Relaxed structures from a DFT study of interstitial N at the coincidence interface of tetragonal WSi2(110) with N-terminated TiN(111)

They can include metastable forms and reference structures, such as a clean host or a free molecule. Learned potentials proposed many of the starting structures, and made any amorphous part.

A slab (N37Si52Ti27W26), relaxed in r2SCAN with the first 30 atoms held:
142
Lattice="9.0291 0 0 4.4596 7.8509 0 0 0 35.81" pbc="T T F"
Ti 9.008 3.496 12.332
Ti 1.488 0.871 12.423
Ti 7.527 0.857 12.367
Ti 6.018 3.502 12.382
Ti 4.458 6.132 12.35
Ti 7.488 6.1 12.364
Ti 10.525 6.139 12.375
Ti 4.536 0.872 12.461
Ti 3.003 3.52 12.505
N 0.054 0.028 13.44
N 6.02 0.035 13.446
N 10.409 2.684 13.41
N 3.004 5.223 13.431
N 7.472 7.735 13.411
N 4.603 2.68 13.467
N 8.992 5.24 13.517
N 7.53 2.649 13.585
N 6.009 5.255 13.58
Si 9.947 2.996 15.145
W 7.517 4.397 15.073
Si 7.518 1.8 15.235
Si 5.136 3.008 15.206
Si 5.261 5.669 15.233
Si 9.708 5.662 15.187
Si 7.502 7.181 15.15
W 0.703 0.423 15.442
W 5.338 0.416 15.47
W 2.986 4.462 15.484
Si 2.984 1.752 15.637
Si 12.005 7.001 15.594
N 0.003 0.006 6.504
N 3.014 0.007 6.503
N 6.023 0.007 6.507
N 1.492 2.623 6.503
N 4.501 2.624 6.509
N 7.509 2.622 6.502
N 2.977 5.239 6.507
N 5.985 5.239 6.502
N 8.997 5.24 6.5
Ti 6.003 1.746 7.249
Ti 9.016 1.747 7.241
Ti 4.48 4.364 7.25
Ti 7.491 4.364 7.228
Ti 10.502 4.364 7.243
Ti 5.968 6.983 7.241
Ti 8.979 6.983 7.241
Ti 11.988 6.98 7.25
Ti 2.996 1.747 7.251
N 1.523 0.889 8.785
N 4.513 0.888 8.792
N 7.529 0.887 8.778
N 2.999 3.492 8.793
N 6.003 3.499 8.792
N 9.021 3.5 8.787
N 4.487 6.113 8.779
N 7.495 6.121 8.787
N 10.5 6.115 8.782
Ti 0.012 0.014 9.907
Ti 3.028 0.015 9.899
Ti 6.038 0.016 9.918
Ti 1.509 2.629 9.9
Ti 4.508 2.627 9.926
Ti 7.519 2.621 9.881
Ti 2.988 5.245 9.92
Ti 5.99 5.25 9.88
Ti 9.018 5.254 9.875
N 6.025 1.76 11.137
N 9.026 1.758 11.118
N 4.502 4.373 11.137
N 7.501 4.371 11.123
N 10.514 4.376 11.126
N 5.984 6.986 11.118
N 8.995 6.986 11.127
N 3.016 1.759 11.155
N 12.002 6.991 11.154
Si 8.594 5.018 17.494
Si 6.386 1.12 17.64
W 8.63 2.421 17.617
Si 6.396 3.739 17.56
Si 10.871 3.748 17.636
Si 4.115 5.025 17.645
W 6.354 6.332 17.619
Si 8.615 7.626 17.632
Si 1.86 1.098 17.708
W 4.141 2.426 17.69
W 10.856 6.337 17.7
Si 13.129 7.658 17.679
W 0.75 0.453 19.922
W 5.263 0.459 19.922
Si 3.015 1.772 19.917
Si 7.529 1.775 19.884
Si 5.252 3.074 19.917
Si 9.748 3.071 19.895
W 2.984 4.374 19.92
W 7.498 4.38 19.894
Si 5.247 5.693 19.889
Si 9.745 5.688 19.909
Si 7.47 6.982 19.893
Si 11.974 6.985 19.913
Si 1.867 1.101 22.183
Si 6.388 1.103 22.173
W 4.125 2.427 22.183
W 8.639 2.422 22.174
Si 6.389 3.734 22.163
Si 10.895 3.732 22.178
Si 4.097 5.033 22.18
Si 8.614 5.03 22.173
W 6.355 6.333 22.175
W 10.871 6.338 22.185
Si 8.61 7.655 22.173
Si 13.118 7.651 22.186
W 0.755 0.445 24.416
W 5.266 0.46 24.425
Si 2.992 1.745 24.431
Si 5.245 3.067 24.43
Si 9.764 3.064 24.445
W 7.512 4.38 24.446
Si 7.471 6.999 24.441
Si 7.53 1.756 24.457
W 2.984 4.372 24.486
Si 5.235 5.691 24.467
Si 9.759 5.689 24.468
Si 11.999 7.011 24.5
W 8.67 2.407 26.639
W 6.308 6.323 26.65
Si 1.835 1.013 26.746
W 4.143 2.392 26.671
Si 10.935 3.517 26.704
Si 6.403 3.678 26.664
Si 8.551 5.145 26.691
W 10.777 6.436 26.696
Si 8.561 7.704 26.681
Si 6.392 1.076 26.751
Si 4.046 5.12 26.769
Si 13.114 7.703 26.908
W 9.904 4.442 28.698
Si 5.748 4.984 28.742
Si 7.712 3.152 28.826
W 3.49 3.734 28.791
N 10.223 6.309 28.784
Si 5.507 2.377 29.042
Si 11.982 6.189 29.05

A slab (N37Si52Ti27W26), relaxed in r2SCAN with the first 30 atoms held:
142
Lattice="9.0291 0 0 4.4596 7.8509 0 0 0 35.81" pbc="T T F"
Ti 9.008 3.496 12.332
Ti 1.488 0.871 12.423
Ti 7.527 0.857 12.367
Ti 6.018 3.502 12.382
Ti 4.458 6.132 12.35
Ti 7.488 6.1 12.364
Ti 10.525 6.139 12.375
Ti 4.536 0.872 12.461
Ti 3.003 3.52 12.505
N 0.054 0.028 13.44
N 6.02 0.035 13.446
N 10.409 2.684 13.41
N 3.004 5.223 13.431
N 7.472 7.735 13.411
N 4.603 2.68 13.467
N 8.992 5.24 13.517
N 7.53 2.649 13.585
N 6.009 5.255 13.58
Si 9.947 2.996 15.145
W 7.517 4.397 15.073
Si 7.518 1.8 15.235
Si 5.136 3.008 15.206
Si 5.261 5.669 15.233
Si 9.708 5.662 15.187
Si 7.502 7.181 15.15
W 0.703 0.423 15.442
W 5.338 0.416 15.47
W 2.986 4.462 15.484
Si 2.984 1.752 15.637
Si 12.005 7.001 15.594
N 0.004 0.006 6.504
N 3.015 0.007 6.503
N 6.024 0.007 6.506
N 1.492 2.623 6.503
N 4.501 2.623 6.509
N 7.509 2.622 6.502
N 2.978 5.239 6.507
N 5.985 5.239 6.502
N 8.997 5.24 6.499
Ti 6.004 1.746 7.249
Ti 9.017 1.747 7.241
Ti 4.481 4.364 7.25
Ti 7.492 4.364 7.228
Ti 10.502 4.364 7.242
Ti 5.969 6.982 7.241
Ti 8.979 6.983 7.241
Ti 11.988 6.98 7.25
Ti 2.996 1.747 7.25
N 1.523 0.889 8.785
N 4.514 0.888 8.792
N 7.529 0.887 8.778
N 2.999 3.492 8.793
N 6.004 3.5 8.792
N 9.022 3.5 8.786
N 4.487 6.113 8.779
N 7.495 6.121 8.787
N 10.5 6.115 8.782
Ti 0.012 0.014 9.908
Ti 3.028 0.015 9.899
Ti 6.038 0.016 9.918
Ti 1.509 2.629 9.9
Ti 4.509 2.627 9.926
Ti 7.519 2.621 9.881
Ti 2.988 5.245 9.92
Ti 5.99 5.25 9.88
Ti 9.018 5.254 9.875
N 6.025 1.76 11.137
N 9.027 1.759 11.118
N 4.503 4.373 11.138
N 7.501 4.371 11.124
N 10.514 4.375 11.126
N 5.984 6.986 11.118
N 8.995 6.986 11.127
N 3.016 1.759 11.155
N 12.002 6.991 11.154
Si 8.594 5.019 17.495
Si 6.388 1.121 17.64
W 8.631 2.421 17.617
Si 6.396 3.739 17.562
Si 10.872 3.748 17.637
Si 4.117 5.026 17.644
W 6.355 6.333 17.618
Si 8.616 7.627 17.633
Si 1.861 1.099 17.708
W 4.142 2.426 17.69
W 10.856 6.337 17.699
Si 13.129 7.659 17.68
W 0.751 0.454 19.923
W 5.265 0.46 19.92
Si 3.016 1.772 19.919
Si 7.529 1.776 19.888
Si 5.253 3.074 19.918
Si 9.747 3.07 19.896
W 2.983 4.374 19.917
W 7.498 4.381 19.892
Si 5.248 5.694 19.888
Si 9.745 5.688 19.913
Si 7.473 6.984 19.888
Si 11.976 6.986 19.911
Si 1.87 1.107 22.195
Si 6.392 1.106 22.183
W 4.13 2.429 22.182
W 8.633 2.426 22.177
Si 6.388 3.733 22.158
Si 10.891 3.726 22.169
Si 4.097 5.032 22.173
Si 8.611 5.026 22.182
W 6.363 6.335 22.167
W 10.874 6.338 22.183
Si 8.614 7.66 22.164
Si 13.117 7.655 22.184
W 0.771 0.476 24.399
W 5.274 0.453 24.415
Si 3.006 1.76 24.444
Si 5.237 5.719 24.4
Si 9.766 5.699 24.427
Si 7.484 7.016 24.439
Si 7.537 1.75 24.491
Si 5.256 3.071 24.461
Si 9.746 3.057 24.472
W 2.967 4.376 24.454
W 7.512 4.377 24.463
Si 12.011 7.013 24.533
Si 4.149 5.093 26.549
Si 8.586 5.213 26.611
W 6.321 6.372 26.6
Si 1.819 1.024 26.721
Si 6.383 1.071 26.687
W 4.177 2.426 26.675
Si 10.985 3.541 26.749
W 10.813 6.391 26.746
Si 8.613 7.743 26.733
W 8.666 2.366 26.761
Si 6.372 3.74 26.826
Si 13.117 7.609 27.284
W 9.539 4.26 28.635
Si 7.275 5.399 28.64
N 12.156 6.635 28.579
W 3.14 4.597 28.695
Si 5.078 2.95 28.937
Si 7.434 2.91 29.001
Si 10.508 6.631 29.341

A slab (N36Si52Ti27W26), relaxed in r2SCAN with the first 30 atoms held:
141
Lattice="9.0291 0 0 4.4596 7.8509 0 0 0 35.81" pbc="T T F"
Ti 9.008 3.496 12.332
Ti 1.488 0.871 12.423
Ti 7.527 0.857 12.367
Ti 6.018 3.502 12.382
Ti 4.458 6.132 12.35
Ti 7.488 6.1 12.364
Ti 10.525 6.139 12.375
Ti 4.536 0.872 12.461
Ti 3.003 3.52 12.505
N 0.054 0.028 13.44
N 6.02 0.035 13.446
N 10.409 2.684 13.41
N 3.004 5.223 13.431
N 7.472 7.735 13.411
N 4.603 2.68 13.467
N 8.992 5.24 13.517
N 7.53 2.649 13.585
N 6.009 5.255 13.58
Si 9.947 2.996 15.145
W 7.517 4.397 15.073
Si 7.518 1.8 15.235
Si 5.136 3.008 15.206
Si 5.261 5.669 15.233
Si 9.708 5.662 15.187
Si 7.502 7.181 15.15
W 0.703 0.423 15.442
W 5.338 0.416 15.47
W 2.986 4.462 15.484
Si 2.984 1.752 15.637
Si 12.005 7.001 15.594
N 0.004 0.006 6.504
N 3.015 0.007 6.503
N 6.024 0.007 6.506
N 1.492 2.623 6.503
N 4.501 2.624 6.509
N 7.509 2.622 6.502
N 2.978 5.24 6.507
N 5.985 5.24 6.502
N 8.997 5.241 6.5
Ti 6.004 1.746 7.249
Ti 9.016 1.747 7.241
Ti 4.481 4.364 7.25
Ti 7.492 4.364 7.228
Ti 10.502 4.364 7.243
Ti 5.968 6.983 7.241
Ti 8.979 6.983 7.241
Ti 11.988 6.981 7.25
Ti 2.996 1.747 7.251
N 1.523 0.889 8.785
N 4.514 0.888 8.792
N 7.529 0.887 8.778
N 2.999 3.493 8.793
N 6.004 3.5 8.792
N 9.022 3.5 8.787
N 4.487 6.113 8.779
N 7.495 6.121 8.787
N 10.5 6.115 8.782
Ti 0.012 0.014 9.908
Ti 3.028 0.015 9.899
Ti 6.038 0.016 9.918
Ti 1.509 2.629 9.9
Ti 4.508 2.627 9.926
Ti 7.519 2.621 9.881
Ti 2.988 5.245 9.92
Ti 5.99 5.25 9.879
Ti 9.018 5.254 9.875
N 6.025 1.76 11.137
N 9.027 1.759 11.118
N 4.503 4.373 11.138
N 7.501 4.371 11.124
N 10.514 4.376 11.126
N 5.984 6.986 11.118
N 8.995 6.986 11.127
N 3.016 1.759 11.155
N 12.002 6.991 11.154
Si 8.592 5.017 17.494
Si 6.386 1.12 17.64
W 8.629 2.421 17.617
Si 6.395 3.738 17.561
Si 10.87 3.747 17.636
Si 4.115 5.024 17.645
W 6.353 6.332 17.619
Si 8.614 7.625 17.632
Si 1.859 1.098 17.708
W 4.14 2.425 17.691
W 10.854 6.336 17.7
Si 13.128 7.657 17.679
W 0.748 0.452 19.922
W 5.261 0.458 19.921
Si 3.015 1.77 19.918
Si 7.526 1.774 19.885
Si 5.251 3.072 19.919
Si 9.745 3.07 19.896
W 2.983 4.372 19.919
W 7.496 4.378 19.895
Si 5.246 5.692 19.888
Si 9.741 5.686 19.911
Si 7.47 6.981 19.891
Si 11.972 6.984 19.912
Si 1.87 1.104 22.173
Si 6.385 1.103 22.177
W 4.126 2.427 22.184
W 8.634 2.417 22.176
Si 6.384 3.731 22.163
Si 10.892 3.728 22.179
Si 4.095 5.028 22.176
Si 8.607 5.025 22.184
W 6.354 6.338 22.173
W 10.869 6.331 22.178
Si 8.612 7.654 22.175
Si 13.114 7.65 22.184
W 5.267 0.448 24.412
W 0.743 0.457 24.417
Si 3.004 1.751 24.436
Si 9.746 3.06 24.445
Si 5.231 5.686 24.43
Si 7.479 7.008 24.44
Si 7.506 1.762 24.476
Si 5.247 3.067 24.471
W 2.969 4.382 24.471
W 7.504 4.378 24.456
Si 9.765 5.7 24.461
Si 11.984 7 24.489
Si 8.589 5.186 26.617
W 6.326 6.366 26.602
Si 1.86 1.042 26.719
W 4.172 2.403 26.655
W 8.672 2.39 26.687
Si 10.985 3.536 26.707
Si 4.108 5.103 26.719
Si 8.614 7.724 26.733
Si 13.146 7.701 26.747
Si 6.378 1.059 26.788
Si 6.346 3.736 26.815
W 10.824 6.374 26.77
W 9.537 4.191 28.615
Si 7.277 5.366 28.653
W 3.074 4.322 28.783
Si 7.433 2.85 28.922
Si 5.107 2.797 28.953
Si 10.828 6.33 29.262

A slab (N37Si52Ti27W26), relaxed in r2SCAN with the first 30 atoms held:
142
Lattice="9.0291 0 0 4.4596 7.8509 0 0 0 35.81" pbc="T T F"
Ti 9.008 3.496 12.332
Ti 1.488 0.871 12.423
Ti 7.527 0.857 12.367
Ti 6.018 3.502 12.382
Ti 4.458 6.132 12.35
Ti 7.488 6.1 12.364
Ti 10.525 6.139 12.375
Ti 4.536 0.872 12.461
Ti 3.003 3.52 12.505
N 0.054 0.028 13.44
N 6.02 0.035 13.446
N 10.409 2.684 13.41
N 3.004 5.223 13.431
N 7.472 7.735 13.411
N 4.603 2.68 13.467
N 8.992 5.24 13.517
N 7.53 2.649 13.585
N 6.009 5.255 13.58
Si 9.947 2.996 15.145
W 7.517 4.397 15.073
Si 7.518 1.8 15.235
Si 5.136 3.008 15.206
Si 5.261 5.669 15.233
Si 9.708 5.662 15.187
Si 7.502 7.181 15.15
W 0.703 0.423 15.442
W 5.338 0.416 15.47
W 2.986 4.462 15.484
Si 2.984 1.752 15.637
Si 12.005 7.001 15.594
N 0.004 0.006 6.504
N 3.015 0.007 6.503
N 6.024 0.007 6.507
N 1.492 2.623 6.503
N 4.501 2.624 6.509
N 7.509 2.622 6.502
N 2.978 5.239 6.507
N 5.985 5.24 6.502
N 8.997 5.241 6.5
Ti 6.004 1.746 7.249
Ti 9.016 1.747 7.241
Ti 4.481 4.364 7.25
Ti 7.492 4.364 7.228
Ti 10.502 4.364 7.243
Ti 5.968 6.983 7.241
Ti 8.979 6.983 7.241
Ti 11.988 6.981 7.25
Ti 2.996 1.747 7.251
N 1.523 0.889 8.785
N 4.514 0.888 8.792
N 7.529 0.887 8.778
N 2.999 3.492 8.793
N 6.004 3.5 8.792
N 9.022 3.5 8.787
N 4.487 6.113 8.779
N 7.495 6.121 8.787
N 10.5 6.115 8.782
Ti 0.012 0.014 9.908
Ti 3.028 0.015 9.899
Ti 6.038 0.016 9.918
Ti 1.509 2.629 9.9
Ti 4.509 2.627 9.926
Ti 7.519 2.621 9.881
Ti 2.988 5.245 9.92
Ti 5.99 5.25 9.88
Ti 9.018 5.254 9.875
N 6.025 1.76 11.137
N 9.027 1.759 11.118
N 4.503 4.373 11.138
N 7.501 4.371 11.124
N 10.514 4.375 11.126
N 5.984 6.986 11.118
N 8.995 6.986 11.127
N 3.016 1.759 11.155
N 12.002 6.991 11.154
Si 8.593 5.017 17.494
Si 6.386 1.12 17.64
W 8.63 2.421 17.618
Si 6.395 3.738 17.563
Si 10.871 3.747 17.636
Si 4.115 5.024 17.645
W 6.354 6.331 17.619
Si 8.614 7.625 17.632
Si 1.86 1.098 17.708
W 4.14 2.424 17.692
W 10.855 6.336 17.7
Si 13.129 7.658 17.679
W 0.75 0.451 19.922
W 5.264 0.458 19.924
Si 3.015 1.771 19.919
Si 7.528 1.774 19.886
Si 5.25 3.071 19.921
Si 9.747 3.07 19.896
W 2.983 4.373 19.919
W 7.496 4.378 19.895
Si 5.247 5.692 19.887
Si 9.742 5.686 19.909
Si 7.471 6.982 19.891
Si 11.973 6.984 19.91
Si 1.873 1.106 22.187
Si 6.384 1.103 22.191
W 4.122 2.427 22.189
W 8.639 2.421 22.173
Si 6.384 3.729 22.156
Si 10.893 3.725 22.175
Si 4.097 5.026 22.176
Si 8.611 5.027 22.18
W 6.361 6.34 22.173
W 10.872 6.329 22.184
Si 8.611 7.657 22.164
Si 13.121 7.652 22.176
W 0.746 0.455 24.417
W 5.279 0.462 24.405
W 7.496 4.369 24.442
Si 5.244 5.694 24.425
Si 7.491 7.013 24.444
Si 3.02 1.726 24.487
Si 7.521 1.76 24.456
Si 5.231 3.054 24.468
Si 9.759 3.057 24.451
W 2.979 4.361 24.474
Si 9.767 5.71 24.466
Si 11.987 7.003 24.466
Si 8.531 5.175 26.561
W 6.322 6.369 26.609
Si 1.848 1.026 26.722
Si 6.394 1.031 26.674
W 8.636 2.432 26.678
Si 10.94 3.524 26.733
Si 6.369 3.674 26.741
Si 4.101 5.135 26.655
W 10.887 6.313 26.73
W 4.154 2.328 26.765
Si 13.133 7.722 26.768
Si 8.597 7.603 27.329
W 9.643 4.512 28.594
N 9.577 6.605 28.574
W 3.238 4.216 28.736
Si 5.616 5.222 28.667
Si 7.549 3.153 28.881
Si 5.252 2.758 29.099
Si 11.21 6.518 29.332

A slab (N37Si52Ti27W26), relaxed in r2SCAN with the first 30 atoms held:
142
Lattice="9.0291 0 0 4.4596 7.8509 0 0 0 35.81" pbc="T T F"
Ti 9.008 3.496 12.332
Ti 1.488 0.871 12.423
Ti 7.527 0.857 12.367
Ti 6.018 3.502 12.382
Ti 4.458 6.132 12.35
Ti 7.488 6.1 12.364
Ti 10.525 6.139 12.375
Ti 4.536 0.872 12.461
Ti 3.003 3.52 12.505
N 0.054 0.028 13.44
N 6.02 0.035 13.446
N 10.409 2.684 13.41
N 3.004 5.223 13.431
N 7.472 7.735 13.411
N 4.603 2.68 13.467
N 8.992 5.24 13.517
N 7.53 2.649 13.585
N 6.009 5.255 13.58
Si 9.947 2.996 15.145
W 7.517 4.397 15.073
Si 7.518 1.8 15.235
Si 5.136 3.008 15.206
Si 5.261 5.669 15.233
Si 9.708 5.662 15.187
Si 7.502 7.181 15.15
W 0.703 0.423 15.442
W 5.338 0.416 15.47
W 2.986 4.462 15.484
Si 2.984 1.752 15.637
Si 12.005 7.001 15.594
N 0.004 0.006 6.505
N 3.015 0.007 6.503
N 6.024 0.007 6.507
N 1.492 2.624 6.504
N 4.501 2.624 6.509
N 7.509 2.622 6.502
N 2.978 5.24 6.507
N 5.986 5.24 6.502
N 8.997 5.241 6.5
Ti 6.004 1.746 7.249
Ti 9.017 1.747 7.241
Ti 7.492 4.364 7.228
Ti 10.502 4.364 7.243
Ti 5.969 6.983 7.241
Ti 8.979 6.983 7.242
Ti 2.996 1.747 7.251
Ti 4.481 4.364 7.25
Ti 11.988 6.981 7.25
N 1.523 0.889 8.785
N 4.514 0.888 8.792
N 7.529 0.887 8.779
N 2.999 3.493 8.793
N 6.004 3.5 8.792
N 9.022 3.501 8.787
N 4.487 6.113 8.779
N 7.495 6.121 8.787
N 10.5 6.115 8.782
Ti 0.012 0.014 9.908
Ti 3.028 0.015 9.899
Ti 6.038 0.016 9.918
Ti 1.509 2.629 9.9
Ti 4.509 2.627 9.926
Ti 7.519 2.622 9.881
Ti 2.988 5.245 9.92
Ti 5.99 5.25 9.88
Ti 9.018 5.254 9.875
N 6.025 1.76 11.137
N 9.027 1.759 11.118
N 4.503 4.373 11.138
N 7.501 4.371 11.124
N 10.514 4.376 11.126
N 5.984 6.986 11.118
N 8.995 6.986 11.128
N 3.016 1.759 11.156
N 12.002 6.991 11.154
Si 8.594 5.018 17.494
Si 6.386 1.12 17.64
W 8.63 2.421 17.62
Si 6.396 3.739 17.559
Si 10.871 3.747 17.635
Si 4.115 5.025 17.645
W 6.354 6.332 17.621
Si 8.615 7.625 17.631
Si 1.86 1.098 17.706
W 4.141 2.425 17.692
W 10.855 6.337 17.701
Si 13.129 7.658 17.678
W 0.75 0.453 19.924
W 5.263 0.458 19.925
Si 3.016 1.771 19.914
Si 7.528 1.776 19.885
Si 5.253 3.073 19.917
Si 9.746 3.07 19.894
W 2.984 4.373 19.921
W 7.498 4.38 19.897
Si 5.248 5.693 19.886
Si 9.743 5.686 19.907
Si 7.471 6.981 19.892
Si 11.973 6.983 19.912
Si 1.869 1.104 22.174
Si 6.386 1.102 22.172
W 4.128 2.425 22.183
W 8.634 2.419 22.179
Si 6.391 3.735 22.163
Si 10.893 3.726 22.177
Si 4.099 5.029 22.173
Si 8.611 5.025 22.18
W 6.356 6.338 22.176
W 10.872 6.332 22.186
Si 8.614 7.653 22.173
Si 13.121 7.653 22.181
W 5.266 0.436 24.427
W 0.744 0.46 24.425
Si 3.002 1.748 24.433
Si 5.239 3.058 24.434
Si 7.472 7.008 24.434
Si 7.515 1.757 24.471
Si 9.749 3.06 24.456
W 2.969 4.379 24.463
W 7.503 4.379 24.462
Si 5.243 5.701 24.458
Si 9.769 5.692 24.471
Si 11.99 7 24.467
W 4.192 2.387 26.644
Si 8.622 5.194 26.626
Si 1.859 1.042 26.732
W 8.67 2.412 26.692
Si 10.995 3.536 26.717
Si 6.372 3.664 26.692
Si 4.089 5.055 26.685
W 6.318 6.341 26.655
Si 8.607 7.707 26.746
Si 6.391 1.056 26.773
W 10.862 6.362 26.776
Si 13.138 7.728 26.759
N 6.628 4.693 28.281
W 9.621 4.282 28.602
W 3.146 4.252 28.805
Si 5.212 5.646 28.833
Si 7.45 3.151 28.936
Si 5.075 2.66 28.99
Si 10.913 6.325 29.266

A slab (N37Si52Ti27W26), relaxed in r2SCAN with the first 30 atoms held:
142
Lattice="9.0291 0 0 4.4596 7.8509 0 0 0 35.81" pbc="T T F"
Ti 9.008 3.496 12.332
Ti 1.488 0.871 12.423
Ti 7.527 0.857 12.367
Ti 6.018 3.502 12.382
Ti 4.458 6.132 12.35
Ti 7.488 6.1 12.364
Ti 10.525 6.139 12.375
Ti 4.536 0.872 12.461
Ti 3.003 3.52 12.505
N 0.054 0.028 13.44
N 6.02 0.035 13.446
N 10.409 2.684 13.41
N 3.004 5.223 13.431
N 7.472 7.735 13.411
N 4.603 2.68 13.467
N 8.992 5.24 13.517
N 7.53 2.649 13.585
N 6.009 5.255 13.58
Si 9.947 2.996 15.145
W 7.517 4.397 15.073
Si 7.518 1.8 15.235
Si 5.136 3.008 15.206
Si 5.261 5.669 15.233
Si 9.708 5.662 15.187
Si 7.502 7.181 15.15
W 0.703 0.423 15.442
W 5.338 0.416 15.47
W 2.986 4.462 15.484
Si 2.984 1.752 15.637
Si 12.005 7.001 15.594
N 4.497 2.622 4.344
N 4.459 2.598 5.436
N 0.009 0.009 6.464
N 3.025 0.056 6.519
N 6.021 0.051 6.522
N 1.54 2.608 6.519
N 7.47 2.605 6.516
N 3.015 5.216 6.522
N 5.951 5.215 6.516
N 8.999 5.241 6.503
Ti 9.023 1.748 7.224
Ti 7.484 4.36 7.24
Ti 5.972 6.989 7.224
Ti 11.994 6.984 7.232
Ti 10.509 4.365 7.259
Ti 8.983 6.988 7.258
Ti 2.853 1.664 7.502
Ti 6.172 1.652 7.511
Ti 4.481 4.556 7.512
N 1.515 0.885 8.726
N 4.515 0.916 8.748
N 7.532 0.88 8.719
N 3.025 3.479 8.748
N 5.982 3.487 8.742
N 4.482 6.119 8.721
N 9.027 3.504 8.776
N 7.501 6.122 8.776
N 10.499 6.114 8.771
Ti 0.012 0.017 9.883
Ti 7.523 2.673 9.927
Ti 10.539 2.669 9.942
Ti 6.04 5.225 9.927
Ti 9.01 5.25 9.878
Ti 7.524 7.845 9.942
Ti 4.51 2.628 9.957
Ti 11.988 5.229 9.952
Ti 10.471 7.848 9.951
N 9.029 1.744 11.118
N 6.027 1.756 11.14
N 4.5 4.376 11.14
N 7.509 4.377 11.141
N 10.511 4.378 11.143
N 5.975 6.993 11.116
N 8.995 6.98 11.144
N 3.016 1.76 11.155
N 12.013 6.998 11.159
Si 8.593 5.019 17.496
Si 6.385 1.122 17.64
W 8.63 2.422 17.618
Si 6.396 3.741 17.559
Si 10.871 3.749 17.635
Si 4.115 5.026 17.645
W 6.353 6.334 17.619
Si 8.615 7.627 17.631
Si 1.86 1.1 17.708
W 4.14 2.427 17.691
W 10.856 6.338 17.7
Si 13.128 7.659 17.68
W 0.748 0.456 19.922
W 5.262 0.461 19.923
Si 3.015 1.774 19.916
Si 7.527 1.779 19.885
Si 5.252 3.076 19.918
Si 9.745 3.073 19.895
W 2.982 4.375 19.92
W 7.498 4.382 19.897
Si 5.246 5.695 19.886
Si 9.742 5.689 19.908
Si 7.47 6.985 19.891
Si 11.971 6.986 19.914
Si 1.867 1.108 22.176
Si 6.386 1.108 22.172
W 4.126 2.429 22.185
W 8.634 2.422 22.179
Si 6.388 3.739 22.168
Si 10.89 3.732 22.178
Si 4.096 5.032 22.17
Si 8.611 5.032 22.186
W 6.353 6.343 22.17
W 10.869 6.337 22.187
Si 8.612 7.657 22.171
Si 13.117 7.655 22.183
W 5.271 0.449 24.421
W 0.742 0.459 24.424
Si 2.998 1.752 24.435
Si 5.246 3.066 24.45
Si 9.745 3.069 24.449
Si 5.239 5.697 24.435
Si 7.481 7.011 24.424
Si 7.511 1.767 24.473
W 2.968 4.384 24.465
W 7.508 4.388 24.462
Si 9.761 5.699 24.501
Si 11.982 7.007 24.472
W 4.162 2.396 26.641
W 6.308 6.383 26.608
Si 1.844 1.056 26.736
W 8.65 2.43 26.69
Si 10.952 3.533 26.7
Si 6.367 3.704 26.74
Si 4.109 5.082 26.669
Si 8.529 5.227 26.713
Si 8.612 7.724 26.724
Si 6.384 1.049 26.773
W 10.86 6.35 26.791
Si 13.134 7.725 26.774
W 9.682 4.374 28.623
W 3.239 4.162 28.749
Si 5.554 5.261 28.681
Si 7.549 3.075 28.884
Si 5.269 2.742 29.019
Si 11.168 6.281 29.304
